Relaxed structures from a DFT study of interstitial H at the Σ5 (310)[001] symmetric tilt grain boundary in fluorite NiSi2

They can include metastable forms and reference structures, such as a clean host or a free molecule. Learned potentials proposed many of the starting structures, and made any amorphous part.

A slab (HNi56Si112), relaxed in r2SCAN with the first 26 atoms held:
169
Lattice="5.3861 8.5162 0 -5.3861 8.5162 0 0 0 37.64" pbc="T T F"
Ni -0.23 6.217 18.13
Ni -0.23 14.733 18.13
Si -4.056 10.479 18.212
Si 1.33 10.479 18.212
Si -1.439 10.577 18.234
Si 3.947 10.577 18.234
Si -1.525 4.531 19.101
Si -1.525 13.046 19.101
Si 1.354 4.805 19.171
Ni -2.628 8.946 19.198
Ni 2.758 8.946 19.198
Si 1.354 13.321 19.171
Ni -4.043 7.02 19.839
Si -1.496 6.996 19.829
Ni 1.343 7.019 19.839
Si 3.89 6.996 19.829
Si 0.082 2.97 19.974
Si 0.082 11.487 19.974
Ni -2.606 5.163 21.07
Ni 2.78 5.162 21.07
Si -3.947 8.991 21.174
Si 1.439 8.991 21.174
Si -1.452 9.127 21.224
Si 3.934 9.127 21.224
Ni 0.034 2.175 22.011
Ni 0.034 10.691 22.011
H -2.528 9.794 6.628
Si 2.522 12.589 6.566
Si 2.442 4.433 6.705
Si -3.578 10.709 7.206
Si 0.712 11.392 7.473
Si -0.897 3.206 7.629
Si -0.96 13.123 7.999
Si 1.419 13.978 8.145
Ni -0.002 1.117 8.15
Si 0.703 4.938 8.151
Ni -0.127 9.439 8.259
Si -4.041 7.895 8.831
Si 3.846 7.952 8.835
Si 1.383 7.859 8.859
Si -1.581 7.852 8.976
Ni -2.819 12.044 9.024
Ni 2.531 12.136 9.027
Si 3.938 10.431 9.748
Ni -0.166 14.706 9.683
Ni -0.078 6.251 9.816
Si -1.51 10.337 9.783
Si -4.146 10.415 9.849
Si 1.21 10.405 9.772
Si -1.469 4.538 10.581
Si 1.211 4.482 10.606
Si -1.461 12.989 10.58
Si 1.188 13.012 10.627
Ni 2.587 8.812 10.734
Ni -2.891 8.708 10.782
Si -4.241 7.02 11.444
Si 3.921 7.067 11.381
Ni -0.131 2.798 11.524
Si -1.465 7.043 11.455
Si 1.225 7.097 11.451
Ni -0.139 11.282 11.504
Ni -2.849 5.371 12.335
Ni 2.58 5.382 12.298
Si -1.495 9.61 12.339
Si -4.202 9.609 12.383
Si 1.22 9.624 12.358
Si 3.912 9.644 12.359
Si -1.498 3.673 13.14
Si 1.234 3.68 13.145
Si -1.485 12.182 13.143
Ni -0.141 7.929 13.181
Si 1.214 12.17 13.155
Ni -0.177 16.413 13.171
Si 1.224 6.249 13.995
Si 3.872 6.235 14.021
Si -1.511 6.252 14.01
Ni -2.821 10.504 14.041
Si 1.207 14.764 14.02
Ni 2.567 10.5 14.056
Ni -0.133 4.546 14.793
Ni -0.139 13.046 14.81
Si -4.191 8.793 14.855
Si -1.47 8.805 14.881
Si 1.203 8.802 14.873
Si 3.904 8.791 14.88
Si -1.453 2.862 15.695
Si 1.204 2.866 15.698
Ni -2.862 7.14 15.725
Ni 2.516 7.128 15.728
Si -1.461 11.367 15.704
Si 1.209 11.377 15.708
Ni -0.098 1.149 16.539
Si -1.5 5.412 16.482
Si 1.178 5.405 16.52
Si -1.504 13.922 16.486
Si 1.183 13.925 16.519
Ni -0.098 9.668 16.553
Ni -2.835 12.254 17.334
Ni 2.559 12.259 17.333
Si -1.476 7.994 17.39
Si 3.91 7.994 17.389
Si -4.137 7.941 17.601
Si 1.248 7.938 17.599
Si -4.003 6.657 22.083
Si 1.383 6.657 22.083
Si -1.303 6.674 22.177
Si 4.084 6.674 22.176
Si -1.335 3.992 22.71
Si 1.429 3.997 22.711
Si -1.335 12.508 22.71
Si 1.429 12.513 22.71
Ni -2.645 8.307 23.074
Ni 2.741 8.307 23.074
Ni 0.05 5.703 23.705
Si -4.003 10.021 23.746
Si 1.383 10.021 23.746
Ni 0.05 14.219 23.705
Si -1.295 10.025 23.769
Si 4.091 10.025 23.768
Si -4.013 7.4 24.641
Si 1.373 7.4 24.64
Ni -2.651 11.72 24.561
Ni 2.735 11.719 24.561
Si -1.278 7.413 24.669
Si 4.108 7.413 24.668
Ni 0.055 0.623 25.443
Si 1.382 4.85 25.398
Si -1.29 4.852 25.393
Ni 0.055 9.139 25.442
Si -1.289 13.368 25.393
Si 1.383 13.366 25.398
Si -1.313 2.314 26.28
Si 1.408 2.314 26.28
Ni -2.649 6.516 26.29
Ni 2.737 6.516 26.29
Si -1.313 10.83 26.28
Si 1.408 10.831 26.28
Ni 0.044 3.989 27.087
Si -3.962 8.265 27.104
Si -1.328 8.265 27.104
Si 1.424 8.265 27.103
Si 4.058 8.265 27.104
Ni 0.045 12.505 27.087
Ni -2.642 9.94 27.924
Ni 2.744 9.941 27.924
Si -1.293 5.669 27.983
Si 1.383 5.668 27.982
Si -1.293 14.185 27.983
Si 1.383 14.185 27.983
Ni 0.045 7.41 28.638
Ni 0.044 15.926 28.638
Si -1.333 3.155 28.885
Si 1.426 3.152 28.878
Si -1.333 11.671 28.885
Si 1.426 11.669 28.879
Ni -2.649 4.89 29.62
Ni 2.737 4.889 29.619
Si -3.996 9.032 29.715
Si -1.295 9.033 29.721
Si 1.39 9.033 29.714
Si 4.091 9.034 29.721
Ni 0.049 2.181 30.316
Ni 0.049 10.697 30.316
Si -1.154 6.487 30.468
Si 1.249 6.485 30.469
Si -1.157 15.003 30.468
Si 1.246 15.001 30.469
Ni -2.648 7.994 31.139
Ni 2.738 7.997 31.14

A slab (HNi56Si112), relaxed in r2SCAN with the first 26 atoms held:
169
Lattice="5.3861 8.5162 0 -5.3861 8.5162 0 0 0 37.64" pbc="T T F"
Ni -0.23 6.217 18.13
Ni -0.23 14.733 18.13
Si -4.056 10.479 18.212
Si 1.33 10.479 18.212
Si -1.439 10.577 18.234
Si 3.947 10.577 18.234
Si -1.525 4.531 19.101
Si -1.525 13.046 19.101
Si 1.354 4.805 19.171
Ni -2.628 8.946 19.198
Ni 2.758 8.946 19.198
Si 1.354 13.321 19.171
Ni -4.043 7.02 19.839
Si -1.496 6.996 19.829
Ni 1.343 7.019 19.839
Si 3.89 6.996 19.829
Si 0.082 2.97 19.974
Si 0.082 11.487 19.974
Ni -2.606 5.163 21.07
Ni 2.78 5.162 21.07
Si -3.947 8.991 21.174
Si 1.439 8.991 21.174
Si -1.452 9.127 21.224
Si 3.934 9.127 21.224
Ni 0.034 2.175 22.011
Ni 0.034 10.691 22.011
Si 2.524 4.187 6.497
Si 2.531 12.743 6.523
Si 1.241 2.406 7.279
Si 1.237 10.958 7.282
H 4.147 8.566 7.411
Si -0.966 3.31 7.687
Si -1 11.737 7.655
Si 0.866 4.933 8.08
Si 0.824 13.429 8.075
Ni -0.19 0.985 8.196
Ni -0.121 9.508 8.216
Si 3.759 7.794 8.868
Si -4.057 7.89 8.919
Si -1.613 7.872 8.903
Si 1.336 7.859 8.884
Ni -2.859 12.015 9.012
Ni 2.542 12.04 9.012
Ni -0.111 14.753 9.724
Ni -0.084 6.226 9.752
Si -4.203 10.36 9.823
Si -1.48 10.359 9.808
Si 1.218 10.367 9.832
Si 3.914 10.394 9.837
Si -1.484 13.035 10.545
Si -1.471 4.526 10.554
Si 1.218 4.488 10.607
Si 1.207 13.012 10.596
Ni -2.84 8.772 10.787
Ni 2.58 8.756 10.751
Si 3.932 7.036 11.438
Si -4.199 7.052 11.439
Si -1.461 7.052 11.399
Si 1.209 7.051 11.43
Ni -0.125 2.797 11.519
Ni -0.125 11.308 11.504
Ni -2.828 5.381 12.315
Ni 2.562 5.375 12.331
Si -4.184 9.622 12.391
Si -1.474 9.637 12.367
Si 1.212 9.618 12.365
Si 3.919 9.628 12.36
Si -1.491 3.678 13.134
Si -1.486 12.184 13.132
Si 1.231 12.183 13.149
Si 1.232 3.668 13.158
Ni -0.146 7.911 13.158
Ni -0.151 16.423 13.185
Si -1.506 6.244 14.011
Si 1.217 6.244 14.005
Si 3.876 6.243 14.026
Ni 2.571 10.499 14.046
Si 1.22 14.759 14.006
Ni -2.815 10.503 14.062
Ni -0.137 4.536 14.803
Ni -0.133 13.05 14.8
Si -4.182 8.795 14.871
Si -1.469 8.794 14.877
Si 1.202 8.797 14.861
Si 3.912 8.793 14.886
Si -1.458 2.855 15.698
Si 1.209 2.865 15.707
Ni -2.86 7.131 15.724
Ni 2.517 7.133 15.729
Si -1.456 11.374 15.703
Si 1.21 11.377 15.701
Ni -0.098 1.149 16.547
Si -1.5 5.408 16.484
Si 1.179 5.405 16.52
Ni -0.097 9.664 16.544
Si -1.5 13.924 16.483
Si 1.183 13.921 16.518
Ni -2.831 12.259 17.337
Ni 2.555 12.256 17.333
Si -1.474 7.993 17.39
Si 3.91 7.993 17.392
Si -4.135 7.938 17.599
Si 1.249 7.939 17.601
Si -4.003 6.657 22.082
Si 1.384 6.657 22.082
Si -1.303 6.675 22.176
Si 4.083 6.675 22.176
Si -1.335 3.992 22.71
Si 1.429 3.997 22.71
Si -1.335 12.508 22.71
Si 1.429 12.513 22.71
Ni -2.645 8.307 23.074
Ni 2.741 8.307 23.074
Ni 0.05 5.703 23.704
Si -4.003 10.021 23.745
Si 1.383 10.021 23.746
Ni 0.05 14.22 23.704
Si -1.295 10.025 23.768
Si 4.09 10.025 23.768
Si -4.013 7.4 24.64
Si 1.373 7.4 24.64
Ni -2.651 11.72 24.56
Ni 2.735 11.72 24.56
Si -1.278 7.414 24.668
Si 4.108 7.414 24.668
Ni 0.055 0.623 25.442
Si -1.289 4.852 25.392
Si 1.383 4.85 25.397
Ni 0.054 9.139 25.443
Si -1.289 13.368 25.392
Si 1.383 13.367 25.397
Si -1.313 2.314 26.279
Si 1.408 2.315 26.28
Ni -2.649 6.517 26.29
Ni 2.737 6.517 26.289
Si -1.313 10.83 26.279
Si 1.408 10.831 26.279
Ni 0.044 3.989 27.086
Si -3.962 8.265 27.103
Si -1.328 8.265 27.104
Si 1.424 8.265 27.103
Si 4.058 8.266 27.103
Ni 0.045 12.505 27.086
Ni -2.642 9.941 27.924
Ni 2.744 9.942 27.924
Si -1.293 5.67 27.983
Si 1.383 5.669 27.982
Si -1.293 14.186 27.982
Si 1.383 14.185 27.982
Ni 0.045 7.41 28.638
Ni 0.045 15.926 28.638
Si -1.333 3.156 28.884
Si 1.426 3.153 28.878
Si -1.333 11.672 28.884
Si 1.426 11.669 28.878
Ni -2.649 4.891 29.619
Ni 2.737 4.89 29.618
Si -3.996 9.032 29.715
Si -1.296 9.034 29.721
Si 1.39 9.033 29.714
Si 4.091 9.035 29.72
Ni 0.049 2.182 30.316
Ni 0.049 10.698 30.316
Si -1.155 6.487 30.468
Si 1.249 6.486 30.469
Si -1.157 15.004 30.467
Si 1.246 15.001 30.468
Ni -2.648 7.994 31.139
Ni 2.738 7.998 31.14
